Relaxed structures from a DFT study of these cases:
- an O vacancy with added NH near the interface of amorphous Al2O3 on amorphous InGaZnO4
- an O vacancy near the interface of amorphous Al2O3 on amorphous InGaZnO4

They can include metastable forms and reference structures, such as a clean host or a free molecule. Learned potentials proposed many of the starting structures, and made any amorphous part.

A periodic cell (Al52Ga20In20O158Zn20), relaxed in r2SCAN:
270
Lattice="11 0 0 0 11 0 0 0 25.6374" pbc="T T T"
O 7.515 9.498 0.21
O 0.31 9.894 0.163
Ga 8.338 3.735 0.292
In 2.543 3.904 0.456
O 5.695 7.122 0.644
Zn 3.584 0.588 0.725
Zn 6.95 0.297 0.77
In 9.393 9.12 0.946
Ga 5.781 5.232 1.043
In 3.559 7.439 1.044
O 8.931 5.352 1.073
O 1.397 7.701 1.116
O 5.884 3.201 1.213
In 10.934 6.145 1.204
O 3.881 5.272 1.391
O 9.178 2.661 1.536
Zn 0.069 2.866 1.585
O 3.324 9.819 1.57
O 0.436 0.935 1.653
O 2.962 2.195 1.676
Zn 1.442 9.623 1.798
O 0.969 4.448 2.171
O 8.78 10.642 2.334
O 5.754 0.418 2.397
O 9.586 7.641 2.471
Ga 5.871 2.275 2.802
O 6.34 5.437 2.881
Zn 8.453 5.882 2.925
Ga 10.349 0.319 2.974
O 4.176 7.552 3.052
Zn 4.335 4.823 3.326
In 4.344 9.761 3.355
Ga 2.865 2.175 3.488
Zn 8.977 2.901 3.451
O 0.421 9.793 3.492
O 0.855 6.748 3.639
O 7.362 2.057 3.815
O 4.524 2.949 3.88
Ga 10.627 8.08 3.946
O 9.708 4.603 4.015
Ga 0.954 4.886 4.008
In 7.316 10.913 4
O 6.164 9.172 4.071
In 6.017 7.13 4.206
Zn 2.661 7.177 4.216
O 3.2 0.485 4.335
O 10.216 1.461 4.39
O 1.592 3.005 4.522
O 2.931 5.279 4.556
O 8.007 6.743 4.86
O 2.933 8.922 5.001
Zn 1.611 10.308 5.02
O 8.618 10.074 5.428
O 6.125 0.548 5.713
Ga 4.359 0.807 5.816
Zn 0.045 2.966 5.814
O 10.589 8.205 5.77
In 8.77 4.915 5.881
O 0.642 4.981 5.92
O 4.971 6.891 6.017
In 9.698 0.595 6.28
In 2.643 4.095 6.328
In 8.562 8.177 6.45
O 9.257 2.837 6.615
O 6.83 4.542 6.631
O 3.594 2.161 6.733
O 0.799 10.855 6.738
Zn 0.277 6.644 6.784
In 3.779 8.329 6.844
O 4.152 10.431 7.169
O 9.369 6.294 7.397
O 1.11 2.881 7.476
Zn 5.425 5.715 7.456
Zn 2.01 1.2 7.647
O 1.721 7.752 7.58
In 6.514 10.767 7.608
O 7.052 8.748 7.771
O 3.984 4.466 7.871
Ga 0.762 9.35 7.896
O 8.531 0.448 8.037
O 7.204 4.36 8.063
In 8.087 2.505 8.436
O 6.036 1.797 8.506
Ga 4.414 2.731 8.483
O 10.121 9.076 8.698
O 4.165 8.404 8.941
Zn 8.493 5.582 9.03
Ga 3.879 10.306 9.095
O 3.284 1.185 9.213
O 5.883 6.21 9.302
O 1.95 9.814 9.318
In 0.247 3.228 9.353
O 9.291 3.83 9.642
Zn 2.307 7.671 9.575
O 0.036 1.155 9.666
In 6.307 8.233 9.686
O 5.69 10.405 9.729
In 9.421 10.892 9.937
O 1.933 3.996 10.129
Ga 10.045 7.904 10.199
O 4.651 3.44 10.326
O 8.353 7.092 10.27
Zn 1.667 0.39 10.379
O 0.574 6.932 10.389
Zn 6.105 1.247 10.48
O 8.066 1.451 10.524
Ga 4.783 5.304 10.452
O 3.289 6.48 10.784
Ga 3.061 2.984 11.269
O 9.874 9.386 11.357
In 1.421 5.43 11.666
O 2.242 1.441 11.822
In 9.079 2.784 11.772
O 3.358 9.403 11.878
O 10.925 3.718 12.047
Zn 7.609 6.308 12.004
Ga 4.264 7.573 12.014
O 5.894 8.569 11.981
O 5.518 5.983 12.079
O 5.235 1.277 12.204
O 8.15 4.547 12.436
Zn 4.976 10.387 12.419
O 2.996 4.254 12.576
O 10.162 1.152 12.846
Ga 0.986 1.303 13.149
Ga 9.833 8.939 13.138
O 8.315 7.78 13.238
Ga 2.284 9.12 13.372
Zn 4.444 4.973 13.514
O 3.293 7.342 13.531
O 0.577 8.243 13.464
Ga 5.952 2.051 13.683
O 0.641 5.569 13.663
O 7.817 2.195 13.761
Al 10.976 3.977 13.814
Ga 6.707 8.482 13.781
O 1.517 10.759 13.972
O 5.918 3.845 14.052
Al 7.773 4.089 14.095
O 6.257 10.24 14.073
O 1.034 2.679 14.335
O 9.524 9.929 14.63
Al 0.667 6.944 14.686
In 9.318 1.05 14.825
O 9.5 3.869 14.826
O 7.49 5.605 15.064
O 3.14 9.246 15.119
O 5.768 7.649 15.24
O 5.338 1.477 15.376
O 4.179 5.725 15.398
Al 3.685 7.529 15.352
O 10.232 7.221 15.645
Al 1.982 10.447 15.708
Al 6.194 10.956 15.685
O 2.011 6.772 15.761
O 3.1 3.426 15.86
Al 5.872 5.721 15.885
Al 1.418 2.559 16.108
Al 2.513 5.07 16.143
Al 8.66 6.498 16.094
Al 9.87 8.971 16.1
O 7.841 0.297 16.237
O 2.268 1.033 16.308
O 10.565 1.89 16.408
Al 4.624 2.779 16.43
O 0.73 4.284 16.425
O 8.224 8.26 16.387
O 0.501 9.665 16.406
Al 9.885 3.589 16.674
O 5.779 4.115 16.807
O 5.55 9.78 16.813
Al 6.549 8.258 16.951
O 8.104 2.78 17.205
O 8.938 5.127 17.208
O 3.99 7.696 17.308
O 6.681 6.432 17.385
Al 7.322 4.274 17.644
O 2.747 10.184 17.691
Al 7.931 1.141 17.789
O 4.324 1.936 17.938
O 2.634 5.237 17.904
Al 4.215 9.338 17.869
O 1.554 2.546 18.121
Al 1.006 9.586 18.119
Al 2.658 1.068 18.163
Al 2.783 6.902 18.365
O 10.296 3.479 18.532
Al 1.154 4.331 18.497
O 1.406 7.951 18.583
O 10.203 9.085 18.567
O 6.515 0.541 18.661
Al 10.917 1.799 18.738
O 6.784 8.526 18.731
O 9.358 0.804 18.765
O 0.118 5.751 18.847
O 0.886 0.198 18.875
Al 9.478 5.033 19.225
Al 7.227 6.801 19.156
O 7.485 4.722 19.341
O 8.958 6.825 19.348
Al 10.713 7.425 19.275
Al 5.14 1.512 19.485
O 4.582 9.352 19.644
Al 9.505 10.293 19.674
Al 6.412 9.981 19.811
O 3.369 0.88 19.899
O 3.495 6.768 19.973
O 1.87 4.269 20.3
O 5.976 6.391 20.351
O 0.459 1.9 20.515
O 6.003 2.798 20.463
O 8.02 10.19 20.537
Al 1 0.185 20.758
Al 6.169 4.619 20.78
Al 4.878 7.767 20.759
O 2.092 9.747 20.848
O 5.596 0.35 20.892
O 9.798 4.693 20.948
Al 2.965 5.465 21.031
O 0.132 7.455 20.998
Al 3.784 10.462 20.968
O 10.469 10.351 21.104
Al 1.343 3.035 21.453
O 6.234 8.775 21.474
O 4.393 4.566 21.622
Al 6.604 1.654 21.834
Al 0.093 5.766 21.813
Al 1.693 8.157 21.762
O 3.647 8.271 22.012
O 8.274 2.328 22.246
O 1.869 6.284 22.152
Al 7.613 9.619 22.159
O 7.206 4.85 22.289
Al 8.881 4.178 22.38
O 2.72 2.458 22.489
O 1.042 0.422 22.573
O 0.504 4.012 22.63
O 3.906 10.936 22.77
Al 4.167 3.377 22.922
Al 10.634 10.213 22.888
O 7.002 0.096 23.035
O 9.078 9.062 23.009
O 5.628 2.405 23.143
O 9.807 5.921 23.088
Al 2.513 0.862 23.314
O 0.788 8.818 23.259
O 5.037 6.413 23.59
Al 4.157 7.883 23.627
Al 6.596 5.744 23.696
Al 9.286 7.436 23.758
Al 5.369 10.81 23.782
Al 8.712 1.704 23.867
O 10.014 0.523 24.176
O 9.341 3.532 24.178
O 7.585 7.152 24.2
Al 0.114 3.965 24.309
O 5.346 9.097 24.267
O 4.077 3.483 24.699
O 2.834 7.972 24.752
O 2.211 0.547 24.976
Al 5.739 2.628 25.05
Al 1.051 8.348 24.989
O 6.712 4.572 25.067
O 7.526 1.954 25.183
O 0.99 5.172 25.228
O 10.275 7.641 25.215
Al 6.548 8.199 25.212
O 5.215 0.81 25.252
O 0.649 2.587 25.275
Al 0.486 0.737 25.445
